Relaxed structures: Pm-3m PrCd(110) on Fd-3m YPt2(110)

2 cells of PrCd(110) on 1 of YPt2(110), with [1-10] along [1-10]; the film is strained by −0.9% and −0.9% in the plane and +1.1% along its normal. The learned potential PET-MAD placed the film on the substrate, for up to three pairs of terminations. DFT then relaxed up to 6 Å on each side of the interface, with the rest of the substrate held and the rest of the film rigid, and the same atoms of each slab alone.

The interface (10 Cd, 10 Pr, 20 Pt and 10 Y atoms), relaxed in r2SCAN+rVV10:
50
Lattice="5.3971 0 0 0 7.6326 0 0 0 38.4" pbc="T T F"
Y 2.7 3.676 6.513
Y 0.004 5.869 6.511
Pt 4.052 0.95 6.843
Pt 1.351 0.961 6.842
Pt 5.393 3.143 7.45
Pt 2.696 6.404 7.454
Pt 1.355 4.763 9.132
Pt 4.054 4.778 9.13
Y 0.008 0.009 9.224
Y 2.706 1.896 9.225
Pt 5.395 2.851 10.404
Pt 2.699 6.691 10.404
Pt 1.349 0.954 11.772
Pt 4.048 0.954 11.772
Y 2.699 3.816 11.772
Y 0 5.724 11.772
Pt 0 2.862 13.121
Pt 2.699 6.679 13.121
Y 2.719 1.927 14.483
Pt 1.366 4.758 14.454
Pt 4.065 4.784 14.481
Y 5.392 7.615 14.483
Pt 0.012 2.873 15.795
Pt 2.68 6.668 15.793
Pt 4.066 0.941 17.136
Pt 1.367 0.964 17.11
Y 2.735 3.672 17.303
Y 5.39 5.864 17.297
Pt 0.091 3.089 18.453
Pt 2.628 6.447 18.45
Pr 1.361 0.949 20.065
Pr 1.364 4.765 20.552
Cd 4.023 2.814 20.721
Cd 4.096 6.714 20.718
Cd 1.389 2.764 23.226
Cd 1.381 6.759 23.23
Pr 4.082 0.944 23.321
Pr 4.08 4.762 23.436
Pr 1.379 0.946 26.076
Cd 4.077 2.854 26.076
Pr 1.379 4.762 26.076
Cd 4.077 6.67 26.076
Pr 4.072 0.942 28.782
Pr 4.072 4.758 28.782
Cd 1.375 2.859 29.098
Cd 1.375 6.675 29.098
Cd 4.079 2.855 31.482
Cd 4.079 6.672 31.482
Pr 1.381 0.951 31.789
Pr 1.381 4.767 31.789

The slab of Fd-3m YPt2(110) alone (20 Pt and 10 Y atoms), relaxed in r2SCAN+rVV10:
30
Lattice="5.3971 0 0 0 7.6326 0 0 0 25.6" pbc="T T F"
Y 2.7 3.676 6.894
Y 0.004 5.869 6.891
Pt 4.052 0.95 7.223
Pt 1.351 0.961 7.223
Pt 5.393 3.143 7.831
Pt 2.696 6.404 7.835
Pt 1.355 4.763 9.513
Pt 4.054 4.778 9.511
Y 0.008 0.009 9.605
Y 2.706 1.896 9.605
Pt 5.395 2.851 10.785
Pt 2.699 6.691 10.785
Pt 1.349 0.954 12.153
Pt 4.048 0.954 12.153
Y 2.699 3.816 12.153
Y 0 5.724 12.153
Pt 0 2.862 13.502
Pt 2.699 6.679 13.502
Y 2.7 1.923 14.84
Y 0.001 7.618 14.84
Pt 1.352 4.768 14.855
Pt 4.051 4.773 14.854
Pt 5.396 2.817 16.151
Pt 2.697 6.724 16.151
Pt 4.055 0.948 17.481
Pt 1.357 0.96 17.48
Y 2.707 3.694 17.692
Y 0.008 5.846 17.692
Pt 0.008 3.232 18.719
Pt 2.706 6.308 18.719

The strained slab of Pm-3m PrCd(110) alone (10 Cd and 10 Pr atoms), relaxed in r2SCAN+rVV10:
20
Lattice="5.3971 0 0 0 7.6326 0 0 0 25.6" pbc="T T F"
Pr 1.379 0.944 7.376
Cd 4.076 2.851 7.372
Pr 1.378 4.76 7.376
Cd 4.076 6.668 7.373
Pr 4.085 0.943 10.043
Cd 1.387 2.851 10.04
Pr 4.086 4.759 10.043
Cd 1.387 6.668 10.04
Pr 1.381 0.944 12.794
Cd 4.08 2.852 12.794
Pr 1.381 4.76 12.794
Cd 4.08 6.668 12.794
Pr 4.074 0.94 15.5
Pr 4.074 4.756 15.5
Cd 1.377 2.856 15.816
Cd 1.377 6.673 15.816
Cd 4.082 2.853 18.2
Cd 4.082 6.669 18.2
Pr 1.383 0.948 18.507
Pr 1.383 4.764 18.507

The interface (10 Cd, 10 Pr, 20 Pt and 10 Y atoms), relaxed in r2SCAN+rVV10:
50
Lattice="5.3971 0 0 0 7.6326 0 0 0 40.32" pbc="T T F"
Pt 2.7 7.082 7.217
Y 0.003 7.428 8.208
Y 2.7 1.998 8.255
Pt 1.338 4.702 8.628
Pt 4.061 4.707 8.629
Pt 5.395 2.526 9.327
Pt 2.697 6.668 9.779
Pt 1.348 0.966 11.061
Pt 4.051 0.961 11.065
Y 2.702 3.785 11.066
Y 0.003 5.72 11.089
Pt 0.001 2.923 12.278
Pt 2.697 6.707 12.419
Y 0 0 13.702
Y 2.699 1.908 13.702
Pt 1.349 4.77 13.702
Pt 4.048 4.77 13.702
Pt 2.699 6.688 15.043
Pt 0.001 2.893 15.092
Y 0.001 5.616 16.289
Pt 1.36 0.968 16.39
Pt 4.041 0.967 16.389
Y 2.699 3.813 16.383
Pt 2.702 6.587 17.69
Pt 0 2.757 17.992
Y 0.003 7.49 18.764
Y 2.701 1.955 18.984
Pt 1.357 4.77 19.248
Pt 4.053 4.776 19.256
Pt 2.699 6.965 20.344
Pr 0.003 2.77 21.224
Cd 2.701 4.473 21.84
Pr 0.002 6.477 21.826
Cd 2.701 1.208 22.211
Cd 0.009 1.086 24.348
Cd 0.009 4.638 24.452
Pr 2.707 6.665 24.565
Pr 2.708 2.954 24.694
Cd 2.71 0.933 27.34
Pr 0.012 2.841 27.34
Cd 2.71 4.75 27.34
Pr 0.012 6.658 27.34
Pr 2.705 2.838 30.045
Pr 2.705 6.654 30.045
Cd 0.007 0.938 30.362
Cd 0.007 4.754 30.362
Cd 2.712 0.935 32.746
Cd 2.712 4.751 32.746
Pr 0.013 2.846 33.053
Pr 0.013 6.662 33.053

The slab of Fd-3m YPt2(110) alone (20 Pt and 10 Y atoms), relaxed in r2SCAN+rVV10:
30
Lattice="5.3971 0 0 0 7.6326 0 0 0 26.88" pbc="T T F"
Pt 2.7 7.082 6.915
Y 0.003 7.428 7.905
Y 2.7 1.998 7.952
Pt 1.338 4.702 8.325
Pt 4.061 4.707 8.326
Pt 5.395 2.526 9.025
Pt 2.697 6.668 9.477
Pt 1.348 0.966 10.759
Pt 4.051 0.961 10.762
Y 2.702 3.785 10.764
Y 0.003 5.72 10.786
Pt 0.001 2.923 11.976
Pt 2.697 6.707 12.116
Y 0 0 13.399
Y 2.699 1.908 13.399
Pt 1.349 4.77 13.399
Pt 4.048 4.77 13.399
Pt 2.696 6.683 14.742
Pt 5.392 2.902 14.811
Y 2.709 3.789 16.032
Y 0.009 5.72 16.028
Pt 4.088 0.922 16.07
Pt 1.383 0.981 16.066
Pt 2.689 6.65 17.367
Pt 0.001 2.508 17.805
Pt 1.346 4.668 18.506
Pt 4.071 4.686 18.5
Y 2.706 1.935 18.797
Y 0.007 7.414 18.872
Pt 2.706 7.029 19.921

The interface (10 Cd, 10 Pr, 20 Pt and 10 Y atoms), relaxed in r2SCAN+rVV10:
50
Lattice="5.3971 0 0 0 7.6326 0 0 0 40.32" pbc="T T F"
Pt 5.391 2.519 7.388
Pt 2.693 7.035 7.394
Y 2.693 2.052 8.311
Y 5.394 7.498 8.316
Pt 1.345 4.776 8.657
Pt 4.043 4.769 8.657
Pt 0.001 2.881 9.968
Pt 2.699 6.658 9.973
Pt 1.353 0.957 11.268
Pt 4.052 0.952 11.27
Y 2.7 3.793 11.252
Y 0 5.747 11.254
Pt 0 2.862 12.603
Pt 2.699 6.679 12.603
Y 0 0 13.952
Y 2.699 1.908 13.952
Pt 1.349 4.77 13.952
Pt 4.048 4.77 13.952
Pt 0.001 2.85 15.295
Pt 2.7 6.636 15.35
Y 2.7 3.915 16.509
Y 0.001 5.698 16.524
Pt 1.349 0.944 16.611
Pt 4.058 0.941 16.611
Pt 0.005 2.88 18.041
Pt 2.704 6.823 18.225
Y 2.706 2.063 18.966
Y 0.009 7.543 19.126
Pt 1.351 4.786 19.362
Pt 4.064 4.791 19.363
Cd 0.016 2.161 21.197
Pr 2.714 7.332 21.491
Cd 0.015 5.534 21.741
Pr 2.716 3.758 21.86
Pr 0.024 0.129 24.135
Pr 0.027 3.849 24.489
Cd 2.725 5.822 24.511
Cd 2.724 1.841 24.579
Cd 0.031 1.903 27.179
Pr 2.73 3.811 27.179
Cd 0.031 5.72 27.179
Pr 2.73 7.628 27.179
Pr 0.025 3.808 29.884
Pr 0.025 7.624 29.884
Cd 2.725 1.908 30.201
Cd 2.725 5.724 30.201
Cd 0.033 1.905 32.585
Cd 0.033 5.721 32.585
Pr 2.731 0 32.892
Pr 2.731 3.816 32.892

The slab of Fd-3m YPt2(110) alone (20 Pt and 10 Y atoms), relaxed in r2SCAN+rVV10:
30
Lattice="5.3971 0 0 0 7.6326 0 0 0 25.6" pbc="T T F"
Pt 5.391 2.519 6.883
Pt 2.693 7.035 6.889
Y 2.693 2.052 7.806
Y 5.394 7.498 7.811
Pt 1.345 4.776 8.152
Pt 4.043 4.769 8.152
Pt 0.001 2.881 9.463
Pt 2.699 6.658 9.468
Y 2.7 3.793 10.747
Y 0 5.747 10.748
Pt 1.353 0.957 10.763
Pt 4.052 0.952 10.765
Pt 0 2.862 12.098
Pt 2.699 6.679 12.098
Y 0 0 13.447
Y 2.699 1.908 13.447
Pt 1.349 4.77 13.447
Pt 4.048 4.77 13.447
Pt 5.381 2.881 14.835
Pt 2.683 6.66 14.835
Y 2.743 3.853 16.009
Y 0.045 5.688 16.009
Pt 4.213 0.819 16.091
Pt 1.514 1.09 16.091
Pt 5.377 2.619 17.714
Pt 2.679 6.923 17.715
Pt 1.371 4.745 18.444
Pt 4.07 4.797 18.444
Y 2.709 2.053 18.665
Y 0.01 7.49 18.665
